Relaxed surfaces of ZrTeS (P21/m)

Miller indices refer to the conventional cell with roughly a = 6.6 Å, b = 3.8 Å, c = 6.6 Å, beta = 90.5°. A slab's termination, or an adsorbate's site, needn't be the most stable one. Unless it was free, the lattice is the bulk crystal's, which may come from another functional.

A (001) slab (4 S, 4 Te and 4 Zr atoms), relaxed in r2SCAN+rVV10:
12
Lattice="3.8389 0 0 0 6.624 0 0 0 25.2821" pbc="T T F"
Te 2.879 4.436 7.476
S 0.96 1.179 7.937
Zr 2.879 2.158 9.291
Zr 0.96 5.652 9.326
S 2.879 0.006 10.683
Te 0.96 3.372 11.135
Te 2.879 5.048 14.147
S 0.96 1.79 14.599
Zr 2.879 2.768 15.956
Zr 0.96 6.261 15.991
S 2.879 0.616 17.345
Te 0.96 3.983 17.806
